Relaxed crystal structures

Cs2WO4 (P-3m1), relaxed in r2SCAN:
{"group": "P-3m1", "cell": {"a": 6.659, "c": 8.742}, "sites": [["Cs", "1a", 0, 0, 0], ["Cs", "1b", 0, 0, 0.5], ["Cs", "2d", "1/3", "2/3", 0.8252], ["W", "2d", "1/3", "2/3", 0.3004], ["O", "2d", "1/3", "2/3", 0.5029], ["O", "6i", 0.1884, 0.8116, 0.2286]]}

CsLaHfO4 (P4/nmm), relaxed in r2SCAN:
{"group": "P4/nmm", "origin": 2, "cell": {"a": 4.053, "c": 14.785}, "sites": [["Cs", "2c", 0.25, 0.25, 0.5918], ["La", "2c", 0.25, 0.25, 0.9068], ["Hf", "2c", 0.25, 0.25, 0.2295], ["O", "2c", 0.25, 0.25, 0.0604], ["O", "2c", 0.25, 0.25, 0.3582], ["O", "4f", 0.75, 0.25, 0.198]]}

CsLuHfO4 (P21/m), relaxed in r2SCAN:
{"group": "P2_1/m", "cell": {"a": 5.704, "b": 6.535, "c": 7.344, "beta": 104.35}, "sites": [["Cs", "2e", 0.7052, 0.25, 0.497], ["Lu", "2e", 0.4937, 0.25, -0.014], ["Hf", "2a", 0, 0, 0], ["O", "4f", 0.3634, 0.0039, 0.1482], ["O", "2e", 0.8893, 0.25, 0.1426], ["O", "2e", 0.1002, 0.25, 0.8494]]}

CsLuHfO4 (P-1), relaxed in r2SCAN:
{"group": "P-1", "cell": {"a": 5.664, "b": 6.577, "c": 7.386, "alpha": 103.21, "beta": 82.06, "gamma": 90.21}, "sites": [["Cs", "2i", 0.2117, 0.7589, 0.5002], ["Lu", "2i", 0.2514, 0.6212, -0.0101], ["Hf", "2i", 0.2504, 0.1276, 0.0045], ["O", "2i", 0.5507, 0.1496, 0.1477], ["O", "2i", 0.047, 0.9211, 0.1452], ["O", "2i", 0.5642, 0.6778, 0.1453], ["O", "2i", 0.0682, 0.4018, 0.1526]]}

CsScHfO4 (P-1), relaxed in r2SCAN:
{"group": "P-1", "cell": {"a": 5.527, "b": 6.392, "c": 7.312, "alpha": 101.78, "beta": 82.51, "gamma": 90.07}, "sites": [["Cs", "2i", 0.2136, 0.7511, 0.4971], ["Sc", "2i", 0.2514, 0.6192, -0.0083], ["Hf", "2i", 0.2497, 0.1305, 0.0035], ["O", "2i", 0.5573, 0.1538, 0.1468], ["O", "2i", 0.0537, 0.9125, 0.1461], ["O", "2i", 0.5599, 0.663, 0.1423], ["O", "2i", 0.0609, 0.4068, 0.148]]}

CsLuHfO4 (P2/c), relaxed in r2SCAN:
{"group": "P2/c", "cell": {"a": 7.374, "b": 6.573, "c": 5.668, "beta": 101.97}, "sites": [["Cs", "2f", 0.5, 0.2769, 0.25], ["Lu", "2e", 0, 0.6251, 0.25], ["Hf", "2e", 0, 0.1253, 0.25], ["O", "4g", 0.1436, 0.114, 0.9648], ["O", "4g", 0.148, 0.3622, 0.445]]}

CsMgTaO4 (P-1), relaxed in r2SCAN:
{"group": "P-1", "cell": {"a": 5.297, "b": 6.206, "c": 7.184, "alpha": 99.98, "beta": 84.27, "gamma": 90.06}, "sites": [["Cs", "2i", 0.2189, 0.748, 0.4934], ["Mg", "2i", 0.2511, 0.6227, -0.0069], ["Ta", "2i", 0.25, 0.1454, 0.0026], ["O", "2i", 0.5536, 0.1409, 0.146], ["O", "2i", 0.0522, 0.9165, 0.146], ["O", "2i", 0.5718, 0.6669, 0.1463], ["O", "2i", 0.0711, 0.3935, 0.1509]]}

CsYHfO4 (P-1), relaxed in r2SCAN:
{"group": "P-1", "cell": {"a": 5.73, "b": 6.679, "c": 7.428, "alpha": 104.37, "beta": 81.79, "gamma": 90.29}, "sites": [["Cs", "2i", 0.2115, 0.7627, 0.5013], ["Y", "2i", 0.2519, 0.6218, -0.0123], ["Hf", "2i", 0.2504, 0.1265, 0.0055], ["O", "2i", 0.5477, 0.1489, 0.1481], ["O", "2i", 0.0439, 0.9258, 0.1443], ["O", "2i", 0.5663, 0.6857, 0.1451], ["O", "2i", 0.0717, 0.4001, 0.1541]]}

CsScHfO4 (P21/m), relaxed in r2SCAN:
{"group": "P2_1/m", "cell": {"a": 5.531, "b": 6.388, "c": 7.306, "beta": 103.89}, "sites": [["Cs", "2e", 0.7022, 0.25, 0.4947], ["Sc", "2e", 0.4956, 0.25, -0.0117], ["Hf", "2a", 0, 0, 0], ["O", "4f", 0.3738, 0.0022, 0.1448], ["O", "2e", 0.8824, 0.25, 0.1435], ["O", "2e", 0.1108, 0.25, 0.8501]]}

CsScHfO4 (I-4), relaxed in r2SCAN:
{"group": "I-4", "cell": {"a": 6.15, "c": 8.824}, "sites": [["Cs", "2b", 0, 0, 0.5], ["Sc", "2c", 0, 0.5, 0.25], ["Hf", "2a", 0, 0, 0], ["O", "8g", 0.08, 0.248, 0.1251]]}
